Relaxed crystal structures

YIn3N4 (R-3m), relaxed in r2SCAN:
{"group": "R-3m", "cell": {"a": 3.315, "c": 33.401}, "sites": [["Y", "3a", 0, 0, 0], ["In", "3b", 0, 0, 0.5], ["In", "6c", 0, 0, 0.0865], ["N", "6c", 0, 0, 0.2067], ["N", "6c", 0, 0, 0.3772]]}

YIn3N4 (Pmn21), relaxed in r2SCAN:
{"group": "Pmn2_1", "cell": {"a": 7.239, "b": 6.272, "c": 5.705}, "sites": [["Y", "2a", 0, 0.8361, 0.5], ["In", "2a", 0, 0.1754, 0.0051], ["In", "4b", 0.2507, 0.3361, 0.5045], ["N", "2a", 0, 0.8388, 0.9008], ["N", "2a", 0, 0.18, 0.3861], ["N", "4b", 0.2442, 0.3377, 0.8852]]}

YIn3N4 (P2/m), relaxed in r2SCAN:
{"group": "P2/m", "cell": {"a": 6.115, "b": 3.476, "c": 11.631, "beta": 87.93}, "sites": [["Y", "1a", 0, 0, 0], ["Y", "1e", 0.5, 0.5, 0], ["In", "2m", 0.7308, 0, 0.4404], ["In", "2n", 0.7988, 0.5, 0.2], ["In", "2n", 0.249, 0.5, 0.2978], ["N", "2m", 0.3848, 0, 0.3811], ["N", "2n", 0.8946, 0.5, 0.3708], ["N", "2n", 0.1432, 0.5, 0.1183], ["N", "2m", 0.6637, 0, 0.1092]]}

YIn3N4 (P3m1), relaxed in r2SCAN:
{"group": "P3m1", "cell": {"a": 3.523, "c": 114.611}, "sites": [["Y", "1c", "2/3", "1/3", 0.0113], ["Y", "1a", 0, 0, 0.0362], ["Y", "1b", "1/3", "2/3", 0.0607], ["Y", "1c", "2/3", "1/3", 0.0852], ["Y", "1a", 0, 0, 0.1096], ["Y", "1b", "1/3", "2/3", 0.1341], ["Y", "1c", "2/3", "1/3", 0.1586], ["Y", "1a", 0, 0, 0.1831], ["Y", "1b", "1/3", "2/3", 0.2075], ["Y", "1c", "2/3", "1/3", 0.2319], ["In", "1a", 0, 0, 0.2548], ["In", "1b", "1/3", "2/3", 0.2801], ["In", "1a", 0, 0, 0.3053], ["In", "1b", "1/3", "2/3", 0.3304], ["In", "1a", 0, 0, 0.3556], ["In", "1b", "1/3", "2/3", 0.3807], ["In", "1a", 0, 0, 0.4059], ["In", "1b", "1/3", "2/3", 0.431], ["In", "1a", 0, 0, 0.4561], ["In", "1b", "1/3", "2/3", 0.4812], ["In", "1a", 0, 0, 0.5064], ["In", "1b", "1/3", "2/3", 0.5315], ["In", "1a", 0, 0, 0.5566], ["In", "1b", "1/3", "2/3", 0.5817], ["In", "1a", 0, 0, 0.6069], ["In", "1b", "1/3", "2/3", 0.632], ["In", "1a", 0, 0, 0.6571], ["In", "1b", "1/3", "2/3", 0.6822], ["In", "1a", 0, 0, 0.7073], ["In", "1b", "1/3", "2/3", 0.7324], ["In", "1a", 0, 0, 0.7575], ["In", "1b", "1/3", "2/3", 0.7827], ["In", "1a", 0, 0, 0.8078], ["In", "1b", "1/3", "2/3", 0.8329], ["In", "1a", 0, 0, 0.858], ["In", "1b", "1/3", "2/3", 0.8831], ["In", "1a", 0, 0, 0.9083], ["In", "1b", "1/3", "2/3", 0.9335], ["In", "1c", "2/3", "1/3", 0.9588], ["In", "1a", 0, 0, 0.9843], ["N", "1a", 0, 0, 0.0026], ["N", "1b", "1/3", "2/3", 0.0257], ["N", "1c", "2/3", "1/3", 0.0499], ["N", "1a", 0, 0, 0.0743], ["N", "1b", "1/3", "2/3", 0.0988], ["N", "1c", "2/3", "1/3", 0.1233], ["N", "1a", 0, 0, 0.1478], ["N", "1b", "1/3", "2/3", 0.1723], ["N", "1c", "2/3", "1/3", 0.1968], ["N", "1a", 0, 0, 0.2214], ["N", "1b", "1/3", "2/3", 0.2457], ["N", "1a", 0, 0, 0.2733], ["N", "1b", "1/3", "2/3", 0.2987], ["N", "1a", 0, 0, 0.324], ["N", "1b", "1/3", "2/3", 0.3492], ["N", "1a", 0, 0, 0.3744], ["N", "1b", "1/3", "2/3", 0.3995], ["N", "1a", 0, 0, 0.4247], ["N", "1b", "1/3", "2/3", 0.4498], ["N", "1a", 0, 0, 0.475], ["N", "1b", "1/3", "2/3", 0.5001], ["N", "1a", 0, 0, 0.5252], ["N", "1b", "1/3", "2/3", 0.5504], ["N", "1a", 0, 0, 0.5755], ["N", "1b", "1/3", "2/3", 0.6006], ["N", "1a", 0, 0, 0.6257], ["N", "1b", "1/3", "2/3", 0.6508], ["N", "1a", 0, 0, 0.676], ["N", "1b", "1/3", "2/3", 0.7011], ["N", "1a", 0, 0, 0.7262], ["N", "1b", "1/3", "2/3", 0.7513], ["N", "1a", 0, 0, 0.7764], ["N", "1b", "1/3", "2/3", 0.8015], ["N", "1a", 0, 0, 0.8267], ["N", "1b", "1/3", "2/3", 0.8518], ["N", "1a", 0, 0, 0.8769], ["N", "1b", "1/3", "2/3", 0.902], ["N", "1a", 0, 0, 0.9271], ["N", "1b", "1/3", "2/3", 0.9523], ["N", "1c", "2/3", "1/3", 0.9775]]}

YIn3N4 (Cmc21), relaxed in r2SCAN:
{"group": "Cmc2_1", "cell": {"a": 7.247, "b": 12.508, "c": 5.715}, "sites": [["Y", "4a", 0, 0.0884, 0.985], ["In", "4a", 0, 0.5851, -0.0194], ["In", "8b", 0.2488, 0.3337, -0.0159], ["N", "4a", 0, 0.0841, 0.383], ["N", "4a", 0, 0.5822, 0.364], ["N", "8b", 0.2419, 0.3299, 0.3634]]}

YIn3N4 (Pbam), relaxed in r2SCAN:
{"group": "Pbam", "cell": {"a": 5.92, "b": 11.331, "c": 3.41}, "sites": [["Y", "2a", 0, 0, 0], ["In", "2d", 0, 0.5, 0.5], ["In", "4g", 0.1774, 0.2807, 0], ["N", "4g", 0.1423, 0.6166, 0], ["N", "4h", 0.1737, 0.8835, 0.5]]}

YIn3N4 (Pnma), relaxed in r2SCAN:
{"group": "Pnma", "cell": {"a": 12.612, "b": 7.314, "c": 5.672}, "sites": [["Y", "4c", 0.4156, 0.25, 0.7982], ["In", "4c", 0.0908, 0.25, 0.3015], ["In", "8d", 0.3322, 0.0003, 0.3076], ["N", "4c", 0.0938, 0.25, 0.6929], ["N", "4c", 0.4162, 0.25, 0.2092], ["N", "8d", 0.1689, 0.0064, 0.1901]]}

YIn3N4 (P-3m1), relaxed in r2SCAN:
{"group": "P-3m1", "cell": {"a": 3.525, "c": 114.877}, "sites": [["Y", "2d", "2/3", "1/3", 0.0122], ["Y", "2c", 0, 0, 0.0367], ["Y", "2d", "1/3", "2/3", 0.0611], ["Y", "2d", "2/3", "1/3", 0.0857], ["Y", "2c", 0, 0, 0.1106], ["In", "2d", "2/3", "1/3", 0.1378], ["In", "2c", 0, 0, 0.1631], ["In", "2d", "2/3", "1/3", 0.1882], ["In", "2c", 0, 0, 0.2133], ["In", "2d", "2/3", "1/3", 0.2384], ["In", "2c", 0, 0, 0.2634], ["In", "2d", "2/3", "1/3", 0.2885], ["In", "2c", 0, 0, 0.3136], ["In", "2d", "2/3", "1/3", 0.3387], ["In", "2c", 0, 0, 0.3637], ["In", "2d", "2/3", "1/3", 0.3888], ["In", "2c", 0, 0, 0.4139], ["In", "2d", "2/3", "1/3", 0.439], ["In", "2c", 0, 0, 0.4641], ["In", "2d", "2/3", "1/3", 0.4894], ["N", "1a", 0, 0, 0], ["N", "2d", "1/3", "2/3", 0.0243], ["N", "2d", "2/3", "1/3", 0.0486], ["N", "2c", 0, 0, 0.0728], ["N", "2d", "1/3", "2/3", 0.0966], ["N", "2d", "2/3", "1/3", 0.1194], ["N", "2c", 0, 0, 0.1444], ["N", "2d", "2/3", "1/3", 0.1695], ["N", "2c", 0, 0, 0.1945], ["N", "2d", "2/3", "1/3", 0.2196], ["N", "2c", 0, 0, 0.2447], ["N", "2d", "2/3", "1/3", 0.2697], ["N", "2c", 0, 0, 0.2948], ["N", "2d", "2/3", "1/3", 0.3199], ["N", "2c", 0, 0, 0.345], ["N", "2d", "2/3", "1/3", 0.3701], ["N", "2c", 0, 0, 0.3952], ["N", "2d", "2/3", "1/3", 0.4203], ["N", "2c", 0, 0, 0.4455], ["N", "2d", "2/3", "1/3", 0.4707], ["N", "1b", 0, 0, 0.5]]}

YIn3N4 (Pmn21), relaxed in r2SCAN:
{"group": "Pmn2_1", "cell": {"a": 3.507, "b": 70.514, "c": 4.989}, "sites": [["Y", "2a", 0, 0.0121, 0], ["Y", "2a", 0.5, 0.0367, 0.4995], ["Y", "2a", 0, 0.0607, -0.0023], ["Y", "2a", 0.5, 0.0858, 0.4949], ["Y", "2a", 0, 0.109, -0.0164], ["In", "2a", 0, 0.1363, 0.4199], ["In", "2a", 0.5, 0.1599, 0.916], ["In", "2a", 0, 0.1859, 0.4088], ["In", "2a", 0.5, 0.2107, 0.9097], ["In", "2a", 0, 0.236, 0.4097], ["In", "2a", 0.5, 0.2611, 0.91], ["In", "2a", 0, 0.2863, 0.4102], ["In", "2a", 0.5, 0.3114, 0.9104], ["In", "2a", 0, 0.3366, 0.4105], ["In", "2a", 0.5, 0.3617, 0.9106], ["In", "2a", 0, 0.3868, 0.4107], ["In", "2a", 0.5, 0.412, 0.9108], ["In", "2a", 0, 0.4371, 0.4108], ["In", "2a", 0.5, 0.4623, 0.9109], ["In", "2a", 0, 0.4874, 0.4109], ["N", "2a", 0, 0.0119, 0.5017], ["N", "2a", 0.5, 0.0368, 0.0021], ["N", "2a", 0, 0.0605, 0.5039], ["N", "2a", 0.5, 0.0858, 0.0056], ["N", "2a", 0, 0.1072, 0.5325], ["N", "2a", 0.5, 0.1336, 0.1339], ["N", "2a", 0, 0.1609, 0.6606], ["N", "2a", 0.5, 0.1855, 0.1569], ["N", "2a", 0, 0.2109, 0.6578], ["N", "2a", 0.5, 0.2359, 0.1574], ["N", "2a", 0, 0.2611, 0.6579], ["N", "2a", 0.5, 0.2862, 0.158], ["N", "2a", 0, 0.3114, 0.6582], ["N", "2a", 0.5, 0.3365, 0.1583], ["N", "2a", 0, 0.3617, 0.6584], ["N", "2a", 0.5, 0.3868, 0.1585], ["N", "2a", 0, 0.412, 0.6586], ["N", "2a", 0.5, 0.4371, 0.1587], ["N", "2a", 0, 0.4623, 0.6587], ["N", "2a", 0.5, 0.4874, 0.1587]]}

YIn3N4 (P3m1), relaxed in r2SCAN:
{"group": "P3m1", "cell": {"a": 3.529, "c": 11.522}, "sites": [["Y", "1c", "2/3", "1/3", 0.095], ["In", "1a", 0, 0, 0.3302], ["In", "1b", "1/3", "2/3", 0.5807], ["In", "1a", 0, 0, 0.8324], ["N", "1a", 0, 0, 0.0165], ["N", "1b", "1/3", "2/3", 0.2502], ["N", "1a", 0, 0, 0.5146], ["N", "1b", "1/3", "2/3", 0.7653]]}

YIn3N4 (R3m), relaxed in r2SCAN:
{"group": "R3m", "cell": {"a": 3.53, "c": 103.431}, "sites": [["Y", "3a", 0, 0, 0], ["Y", "3a", 0, 0, 0.3058], ["Y", "3a", 0, 0, 0.6117], ["In", "3a", 0, 0, 0.0572], ["In", "3a", 0, 0, 0.1131], ["In", "3a", 0, 0, 0.1688], ["In", "3a", 0, 0, 0.2246], ["In", "3a", 0, 0, 0.3624], ["In", "3a", 0, 0, 0.4185], ["In", "3a", 0, 0, 0.8076], ["In", "3a", 0, 0, 0.8634], ["In", "3a", 0, 0, 0.9192], ["N", "3a", 0, 0, 0.0365], ["N", "3a", 0, 0, 0.0923], ["N", "3a", 0, 0, 0.1481], ["N", "3a", 0, 0, 0.204], ["N", "3a", 0, 0, 0.2616], ["N", "3a", 0, 0, 0.3421], ["N", "3a", 0, 0, 0.3977], ["N", "3a", 0, 0, 0.6492], ["N", "3a", 0, 0, 0.7869], ["N", "3a", 0, 0, 0.8427], ["N", "3a", 0, 0, 0.8986], ["N", "3a", 0, 0, 0.9552]]}
